Relaxed structures from a DFT study of interstitial Al at the Frank partial of interstitial type in Si (Fd-3m)

They can include metastable forms and reference structures, such as a clean host or a free molecule. Learned potentials proposed many of the starting structures, and made any amorphous part.

The defect in the dipole's cell (AlSi624, charge +1), relaxed in r2SCAN:
625
Lattice="20.0514 -20.3168 -0.0005 20.2121 20.3168 -0.0013 0 0 15.3992" pbc="T T T"
Si 25.358 -12.389 0.02
Si 18.646 -9.758 0.018
Si 14.113 -9.167 0.003
Si 20.894 -9.009 0.039
Si 14.131 -6.774 0.042
Si 25.558 6.786 0.041
Si 18.797 9.019 0.037
Si 25.578 9.178 0.001
Si 21.046 9.768 0.016
Si 14.339 12.397 0.018
Si 25.37 -10.046 0.058
Si 27.654 -9.516 0.102
Si 27.646 -7.133 0.119
Si 20.917 -6.658 0.079
Si 29.91 -6.554 0.132
Si 23.196 -5.969 0.1
Si 16.365 -5.9 0.067
Si 23.235 -3.593 0.14
Si 16.377 -3.519 0.118
Si 11.798 -2.813 0.119
Si 18.655 -2.738 0.129
Si 21.03 2.75 0.128
Si 27.888 2.829 0.119
Si 23.307 3.532 0.118
Si 16.448 3.604 0.14
Si 23.324 5.911 0.066
Si 16.492 5.98 0.099
Si 9.775 6.565 0.132
Si 18.77 6.668 0.078
Si 12.039 7.146 0.119
Si 12.035 9.529 0.102
Si 14.32 10.054 0.057
Si 29.869 -4.153 0.183
Si 25.52 -2.883 0.169
Si 18.704 -0.366 0.192
Si 20.978 0.378 0.192
Si 14.162 2.896 0.167
Si 9.757 4.168 0.177
Si 25.505 -0.462 0.282
Si 14.172 0.474 0.279
Si 11.912 -0.295 0.425
Si 27.761 0.312 0.425
Si 8.303 -1.34 1.471
Si 31.39 1.369 1.486
Si 6.015 -1.135 1.596
Si 33.679 1.166 1.594
Si 19.756 -19.145 1.749
Si 33.71 -1.095 1.704
Si 5.957 1.126 1.655
Si 3.849 1.959 1.738
Si 37.822 1.979 1.731
Si 22.094 18.347 1.731
Si 17.563 -15.994 1.835
Si 6.389 -4.77 1.838
Si 8.506 -3.636 1.838
Si 35.875 -1.899 1.813
Si 31.186 3.665 1.846
Si 33.308 4.786 1.841
Si 22.137 16.006 1.832
Si 19.948 19.161 1.75
Si 24.12 -16.058 1.869
Si 19.758 -15.202 1.853
Si 13.08 -13.205 1.868
Si 26.443 -13.247 1.944
Si 19.753 -12.871 1.897
Si 15.263 -12.231 1.888
Si 21.988 -12.143 1.919
Si 15.271 -9.874 1.925
Si 10.807 -9.577 1.89
Si 17.499 -9.018 1.946
Si 10.855 -7.198 1.886
Si 33.324 -4.733 1.9
Si 35.648 -4.247 1.879
Si 6.365 4.744 1.897
Si 28.836 7.208 1.886
Si 22.194 9.029 1.944
Si 28.885 9.588 1.888
Si 24.422 9.886 1.923
Si 17.711 12.148 1.921
Si 24.433 12.243 1.884
Si 19.943 12.878 1.895
Si 26.615 13.221 1.864
Si 13.256 13.254 1.944
Si 19.944 15.209 1.852
Si 28.739 -10.433 2.031
Si 22.007 -9.808 1.961
Si 24.282 -9.181 1.986
Si 30.999 -7.48 2.042
Si 24.301 -6.817 2.022
Si 17.515 -6.656 1.988
Si 26.58 -6.2 2.048
Si 12.975 -6.033 1.97
Si 19.776 -5.881 2.007
Si 12.965 -3.596 2.034
Si 19.806 -3.518 2.049
Si 15.224 -2.737 2.05
Si 24.461 2.75 2.05
Si 19.878 3.529 2.049
Si 26.721 3.61 2.035
Si 19.912 5.892 2.006
Si 26.714 6.047 1.969
Si 13.105 6.21 2.047
Si 22.174 6.668 1.987
Si 15.385 6.827 2.021
Si 8.695 7.503 2.041
Si 15.408 9.19 1.984
Si 17.684 9.814 1.96
Si 10.955 10.453 2.031
Si 26.605 -3.792 2.089
Si 22.093 -2.787 2.069
Si 22.116 -0.41 2.125
Si 17.565 0.422 2.124
Si 17.59 2.798 2.067
Si 10.79 3.159 2.136
Si 13.068 3.802 2.083
Si 28.877 -3.141 2.153
Si 15.3 -0.341 2.177
Si 24.38 0.355 2.18
Si 28.802 -0.702 2.424
Si 10.877 0.72 2.424
Si 8.828 -0.069 3.333
Si 30.851 0.086 3.336
Si 5.04 -1.928 3.543
Si 32.511 -1.588 3.614
Si 2.886 -1.157 3.646
Si 7.157 1.598 3.574
Si 34.657 1.94 3.551
Si 20.765 -18.34 3.68
Si 36.887 -1.112 3.743
Si 2.851 1.156 3.662
Si 36.818 1.194 3.655
Si 18.955 18.348 3.684
Si 20.834 -15.998 3.774
Si 23.05 -15.26 3.796
Si 16.468 -15.228 3.767
Si 16.43 -12.906 3.808
Si 23.078 -12.946 3.841
Si 18.643 -12.098 3.826
Si 11.953 -10.234 3.817
Si 9.707 -6.544 3.801
Si 5.186 -4.217 3.753
Si 9.729 -4.153 3.785
Si 32.233 -3.873 3.822
Si 7.446 3.883 3.819
Si 29.958 4.17 3.792
Si 34.511 4.23 3.756
Si 29.983 6.559 3.803
Si 32.119 7.718 3.796
Si 27.739 10.245 3.815
Si 21.055 12.108 3.824
Si 27.786 12.61 3.793
Si 16.617 12.947 3.842
Si 23.266 12.917 3.805
Si 23.232 15.239 3.762
Si 16.667 15.261 3.826
Si 18.877 16.009 3.775
Si 25.357 -12.39 3.87
Si 25.369 -10.046 3.908
Si 18.646 -9.758 3.868
Si 14.113 -9.166 3.853
Si 20.894 -9.009 3.889
Si 14.131 -6.774 3.892
Si 20.917 -6.658 3.929
Si 16.364 -5.9 3.917
Si 23.324 5.911 3.915
Si 16.492 5.98 3.949
Si 18.771 6.666 3.928
Si 25.558 6.786 3.891
Si 18.798 9.016 3.888
Si 25.579 9.178 3.851
Si 21.046 9.767 3.866
Si 14.321 10.054 3.907
Si 14.338 12.398 3.871
Si 27.654 -9.517 3.953
Si 27.647 -7.135 3.969
Si 29.911 -6.554 3.983
Si 23.195 -5.969 3.951
Si 29.92 -4.158 4.032
Si 23.233 -3.593 3.992
Si 16.377 -3.519 3.967
Si 25.516 -2.882 4.022
Si 11.798 -2.813 3.969
Si 18.654 -2.738 3.978
Si 18.704 -0.366 4.042
Si 20.978 0.378 4.042
Si 21.03 2.749 3.977
Si 27.888 2.829 3.97
Si 14.161 2.895 4.017
Si 23.308 3.532 3.968
Si 16.447 3.604 3.989
Si 9.757 4.167 4.026
Si 9.775 6.565 3.981
Si 12.039 7.146 3.968
Si 12.036 9.529 3.952
Si 25.51 -0.46 4.131
Si 14.171 0.473 4.129
Si 11.912 -0.295 4.275
Si 27.769 0.311 4.277
Si 8.304 -1.34 5.32
Si 31.386 1.355 5.323
Si 6.017 -1.136 5.446
Si 33.734 -1.109 5.526
Si 5.957 1.126 5.504
Si 33.674 1.151 5.451
Si 19.754 -19.144 5.6
Si 35.838 -1.951 5.613
Si 3.849 1.958 5.588
Si 37.824 1.994 5.59
Si 22.1 18.348 5.584
Si 19.956 19.162 5.605
Si 24.12 -16.059 5.718
Si 17.565 -15.984 5.689
Si 19.761 -15.198 5.704
Si 13.079 -13.208 5.717
Si 19.755 -12.868 5.747
Si 15.262 -12.231 5.737
Si 10.807 -9.578 5.741
Si 10.855 -7.198 5.737
Si 6.392 -4.77 5.686
Si 33.328 -4.734 5.741
Si 35.622 -4.249 5.72
Si 8.507 -3.636 5.687
Si 31.186 3.652 5.69
Si 6.364 4.742 5.747
Si 33.305 4.782 5.69
Si 28.835 7.211 5.738
Si 28.885 9.59 5.74
Si 24.434 12.243 5.734
Si 19.943 12.879 5.744
Si 26.616 13.221 5.713
Si 19.949 15.21 5.703
Si 22.142 16.007 5.683
Si 26.441 -13.249 5.794
Si 21.989 -12.141 5.769
Si 15.27 -9.874 5.774
Si 22.008 -9.806 5.811
Si 24.283 -9.179 5.836
Si 17.498 -9.018 5.796
Si 17.514 -6.657 5.838
Si 12.975 -6.034 5.82
Si 26.714 6.047 5.819
Si 22.174 6.667 5.836
Si 22.194 9.028 5.794
Si 15.409 9.188 5.834
Si 17.685 9.812 5.809
Si 24.422 9.886 5.772
Si 17.71 12.147 5.768
Si 13.248 13.257 5.792
Si 28.737 -10.437 5.881
Si 30.996 -7.49 5.891
Si 24.302 -6.816 5.872
Si 26.582 -6.198 5.898
Si 19.776 -5.881 5.857
Si 26.614 -3.791 5.935
Si 12.964 -3.596 5.884
Si 19.805 -3.518 5.9
Si 22.091 -2.787 5.919
Si 15.223 -2.737 5.899
Si 24.461 2.75 5.9
Si 17.59 2.798 5.917
Si 19.878 3.528 5.898
Si 26.721 3.61 5.885
Si 13.068 3.802 5.932
Si 19.913 5.89 5.855
Si 13.105 6.21 5.897
Si 15.385 6.826 5.871
Si 8.693 7.5 5.891
Si 10.951 10.447 5.881
Si 28.891 -3.144 5.99
Si 22.117 -0.41 5.975
Si 15.299 -0.341 6.027
Si 17.564 0.422 5.974
Si 24.382 0.355 6.028
Si 10.79 3.158 5.986
Si 28.808 -0.706 6.275
Si 10.877 0.719 6.274
Si 8.827 -0.07 7.184
Si 30.859 0.081 7.183
Si 5.045 -1.928 7.394
Si 32.528 -1.586 7.437
Si 7.156 1.597 7.424
Si 34.654 1.943 7.397
Si 20.768 -18.34 7.529
Si 2.892 -1.157 7.497
Si 36.853 -1.136 7.515
Si 2.852 1.156 7.512
Si 36.809 1.177 7.495
Si 18.935 18.352 7.528
Si 20.835 -15.997 7.624
Si 23.051 -15.26 7.646
Si 16.465 -15.222 7.617
Si 5.192 -4.217 7.603
Si 9.729 -4.152 7.636
Si 29.961 4.164 7.638
Si 34.51 4.232 7.605
Si 32.12 7.715 7.646
Si 27.785 12.611 7.644
Si 23.239 15.239 7.61
Si 16.653 15.265 7.633
Si 18.867 16.01 7.618
Si 16.429 -12.902 7.659
Si 23.078 -12.946 7.691
Si 25.358 -12.389 7.72
Si 18.643 -12.097 7.676
Si 11.953 -10.236 7.667
Si 18.646 -9.757 7.718
Si 14.113 -9.167 7.703
Si 20.895 -9.008 7.739
Si 14.131 -6.775 7.742
Si 9.707 -6.543 7.652
Si 32.242 -3.872 7.658
Si 7.445 3.883 7.669
Si 29.985 6.555 7.652
Si 25.557 6.786 7.74
Si 18.8 9.014 7.735
Si 25.578 9.178 7.701
Si 21.047 9.767 7.715
Si 27.738 10.247 7.665
Si 21.056 12.107 7.672
Si 14.335 12.397 7.715
Si 23.267 12.917 7.655
Si 16.615 12.952 7.686
Si 25.37 -10.046 7.758
Si 27.654 -9.517 7.802
Si 27.649 -7.135 7.818
Si 20.917 -6.657 7.779
Si 29.912 -6.553 7.831
Si 23.196 -5.969 7.8
Si 16.364 -5.9 7.767
Si 23.235 -3.593 7.84
Si 16.376 -3.52 7.818
Si 11.798 -2.813 7.819
Si 18.653 -2.739 7.828
Si 21.03 2.749 7.828
Si 27.889 2.827 7.819
Si 23.307 3.532 7.817
Si 16.448 3.603 7.839
Si 23.324 5.911 7.765
Si 16.492 5.979 7.798
Si 9.774 6.564 7.831
Si 18.772 6.664 7.777
Si 12.038 7.144 7.818
Si 12.035 9.527 7.802
Si 14.32 10.054 7.755
Si 29.93 -4.156 7.876
Si 25.52 -2.882 7.868
Si 18.703 -0.366 7.891
Si 20.977 0.378 7.891
Si 14.161 2.895 7.867
Si 9.757 4.166 7.876
Si 25.511 -0.461 7.979
Si 14.171 0.473 7.979
Si 11.912 -0.295 8.125
Si 27.77 0.311 8.123
Si 8.304 -1.34 9.172
Si 31.388 1.351 9.17
Si 6.016 -1.136 9.298
Si 33.675 1.147 9.297
Si 19.754 -19.144 9.448
Si 35.84 -1.95 9.419
Si 33.734 -1.113 9.36
Si 5.958 1.126 9.355
Si 3.849 1.958 9.438
Si 37.822 1.992 9.423
Si 22.097 18.348 9.429
Si 19.952 19.162 9.444
Si 17.565 -15.985 9.533
Si 6.392 -4.77 9.538
Si 35.624 -4.247 9.538
Si 8.507 -3.636 9.538
Si 31.186 3.648 9.538
Si 33.306 4.779 9.54
Si 19.956 15.21 9.538
Si 22.146 16.007 9.526
Si 24.12 -16.059 9.569
Si 19.76 -15.199 9.553
Si 13.079 -13.211 9.568
Si 26.441 -13.249 9.644
Si 19.755 -12.868 9.597
Si 15.261 -12.232 9.588
Si 21.989 -12.141 9.619
Si 15.27 -9.874 9.626
Si 10.806 -9.577 9.59
Si 17.498 -9.019 9.646
Si 10.855 -7.198 9.586
Si 33.331 -4.737 9.577
Si 6.364 4.742 9.597
Si 28.835 7.21 9.585
Si 22.194 9.029 9.644
Si 28.885 9.589 9.589
Si 24.422 9.886 9.622
Si 17.712 12.144 9.608
Si 24.433 12.243 9.584
Si 19.944 12.879 9.592
Si 26.615 13.221 9.564
Si 13.248 13.255 9.638
Si 28.737 -10.437 9.73
Si 22.008 -9.806 9.661
Si 24.283 -9.179 9.685
Si 30.996 -7.49 9.739
Si 24.302 -6.816 9.721
Si 17.514 -6.657 9.688
Si 26.582 -6.198 9.746
Si 12.975 -6.034 9.67
Si 19.776 -5.882 9.707
Si 12.964 -3.596 9.734
Si 19.805 -3.518 9.749
Si 15.223 -2.737 9.75
Si 24.461 2.749 9.749
Si 19.878 3.528 9.749
Si 26.72 3.61 9.732
Si 19.912 5.891 9.706
Si 26.714 6.047 9.668
Si 13.105 6.21 9.746
Si 22.174 6.667 9.686
Si 15.385 6.826 9.72
Si 8.693 7.5 9.741
Si 15.409 9.188 9.681
Si 17.686 9.81 9.655
Si 10.952 10.447 9.73
Si 26.614 -3.79 9.782
Si 28.892 -3.144 9.833
Si 22.092 -2.787 9.767
Si 22.116 -0.411 9.823
Si 17.565 0.422 9.824
Si 17.59 2.798 9.767
Si 10.79 3.158 9.836
Si 13.068 3.802 9.782
Si 15.3 -0.341 9.877
Si 24.38 0.354 9.875
Si 28.803 -0.705 10.124
Si 10.877 0.72 10.124
Si 8.829 -0.069 11.034
Si 30.856 0.077 11.029
Si 5.038 -1.928 11.244
Si 34.651 1.929 11.248
Si 32.523 -1.595 11.27
Si 2.884 -1.158 11.347
Si 36.872 -1.119 11.302
Si 36.815 1.19 11.337
Si 7.157 1.598 11.274
Si 20.765 -18.341 11.377
Si 2.85 1.155 11.362
Si 16.69 15.25 11.418
Si 18.946 18.351 11.374
Si 20.834 -15.998 11.474
Si 23.05 -15.26 11.496
Si 16.466 -15.231 11.466
Si 16.428 -12.908 11.508
Si 23.078 -12.947 11.541
Si 18.642 -12.1 11.526
Si 11.953 -10.235 11.516
Si 9.707 -6.544 11.502
Si 5.188 -4.217 11.453
Si 9.729 -4.153 11.487
Si 32.232 -3.879 11.489
Si 7.446 3.883 11.519
Si 29.96 4.165 11.484
Si 34.51 4.222 11.456
Si 29.984 6.556 11.501
Si 32.119 7.718 11.494
Si 27.739 10.246 11.515
Si 21.055 12.107 11.521
Si 27.785 12.61 11.494
Si 16.62 12.941 11.529
Si 23.266 12.918 11.504
Si 23.234 15.239 11.46
Si 18.891 16.011 11.457
Si 25.357 -12.39 11.57
Si 25.369 -10.046 11.608
Si 18.646 -9.759 11.568
Si 14.113 -9.166 11.553
Si 20.894 -9.009 11.589
Si 14.131 -6.774 11.592
Si 20.917 -6.658 11.628
Si 23.195 -5.969 11.649
Si 16.365 -5.9 11.617
Si 23.324 5.911 11.615
Si 16.492 5.98 11.648
Si 18.771 6.667 11.627
Si 25.558 6.786 11.59
Si 18.798 9.017 11.585
Si 25.578 9.178 11.551
Si 21.046 9.767 11.565
Si 14.322 10.054 11.605
Si 14.339 12.397 11.56
Si 27.654 -9.517 11.651
Si 27.647 -7.135 11.668
Si 29.911 -6.554 11.679
Si 29.92 -4.157 11.722
Si 23.234 -3.593 11.688
Si 16.377 -3.519 11.667
Si 25.518 -2.882 11.714
Si 11.798 -2.813 11.669
Si 18.654 -2.738 11.678
Si 18.704 -0.366 11.741
Si 20.978 0.378 11.741
Si 21.03 2.75 11.678
Si 27.887 2.83 11.667
Si 14.162 2.896 11.717
Si 23.308 3.531 11.667
Si 16.447 3.604 11.689
Si 9.757 4.167 11.726
Si 9.775 6.565 11.681
Si 12.039 7.146 11.668
Si 12.036 9.529 11.651
Si 25.505 -0.461 11.827
Si 14.172 0.474 11.829
Si 11.912 -0.295 11.975
Si 27.759 0.314 11.966
Si 8.303 -1.34 13.021
Si 31.397 1.358 13.005
Si 6.016 -1.135 13.146
Si 35.877 -1.939 13.232
Si 33.719 -1.131 13.21
Si 5.957 1.126 13.204
Si 33.684 1.139 13.161
Si 19.754 -19.146 13.299
Si 3.848 1.958 13.287
Si 37.821 1.982 13.277
Si 22.09 18.348 13.282
Si 19.943 19.16 13.299
Si 24.12 -16.059 13.418
Si 17.563 -15.993 13.385
Si 19.758 -15.202 13.403
Si 13.08 -13.206 13.416
Si 19.754 -12.871 13.447
Si 15.263 -12.231 13.436
Si 10.807 -9.577 13.44
Si 10.855 -7.198 13.436
Si 6.389 -4.77 13.388
Si 33.32 -4.748 13.407
Si 35.659 -4.289 13.353
Si 8.506 -3.636 13.388
Si 31.191 3.656 13.383
Si 6.364 4.743 13.447
Si 33.308 4.785 13.386
Si 28.836 7.209 13.436
Si 28.885 9.589 13.439
Si 24.433 12.243 13.434
Si 19.944 12.879 13.442
Si 26.615 13.221 13.414
Si 19.95 15.209 13.392
Si 22.141 16.007 13.379
Si 26.442 -13.248 13.494
Si 21.988 -12.142 13.469
Si 15.27 -9.874 13.474
Si 22.007 -9.807 13.51
Si 24.283 -9.18 13.535
Si 17.498 -9.018 13.496
Si 17.514 -6.657 13.537
Si 12.975 -6.033 13.52
Si 26.714 6.047 13.519
Si 22.174 6.668 13.536
Si 22.194 9.029 13.493
Si 15.409 9.191 13.533
Si 17.684 9.816 13.507
Si 24.421 9.886 13.472
Si 17.711 12.151 13.462
Si 13.253 13.245 13.488
Si 28.738 -10.435 13.579
Si 30.995 -7.485 13.589
Si 24.302 -6.816 13.571
Si 26.582 -6.197 13.595
Si 19.776 -5.882 13.557
Si 26.609 -3.789 13.63
Si 12.965 -3.596 13.584
Si 19.806 -3.518 13.599
Si 22.093 -2.787 13.617
Si 15.224 -2.737 13.599
Si 24.461 2.749 13.599
Si 17.59 2.798 13.617
Si 19.878 3.529 13.598
Si 26.721 3.61 13.583
Si 13.068 3.803 13.632
Si 19.912 5.892 13.556
Si 13.105 6.211 13.596
Si 15.385 6.827 13.57
Si 8.694 7.502 13.591
Si 10.953 10.45 13.58
Si 28.884 -3.137 13.677
Si 22.117 -0.411 13.674
Si 15.3 -0.341 13.726
Si 17.565 0.422 13.674
Si 24.381 0.354 13.727
Si 10.79 3.159 13.686
Si 28.785 -0.697 13.964
Si 10.877 0.72 13.974
Si 8.828 -0.069 14.883
Si 30.807 0.149 14.88
Si 5.04 -1.928 15.093
Si 7.157 1.598 15.124
Si 34.661 1.947 15.095
Si 20.766 -18.341 15.228
Si 32.445 -1.558 15.153
Si 2.885 -1.158 15.196
Si 36.852 -1.14 15.213
Si 2.851 1.155 15.212
Si 36.813 1.177 15.192
Si 18.938 18.343 15.231
Si 20.835 -15.999 15.324
Si 23.051 -15.26 15.346
Si 16.468 -15.227 15.316
Si 5.186 -4.217 15.303
Si 9.728 -4.152 15.336
Al 34.598 -2.921 15.256
Si 29.965 4.161 15.335
Si 34.509 4.237 15.304
Si 29.985 6.554 15.35
Si 32.12 7.717 15.344
Si 27.785 12.611 15.343
Si 23.231 15.239 15.312
Si 16.664 15.255 15.333
Si 18.877 16.004 15.315
Si 16.43 -12.905 15.358
Si 23.078 -12.946 15.391
Si 18.643 -12.098 15.375
Si 11.953 -10.235 15.366
Si 9.707 -6.543 15.351
Si 32.198 -3.902 15.35
Si 7.446 3.884 15.368
Si 27.738 10.246 15.364
Si 21.054 12.108 15.372
Si 16.621 12.94 15.389
Si 23.266 12.918 15.355
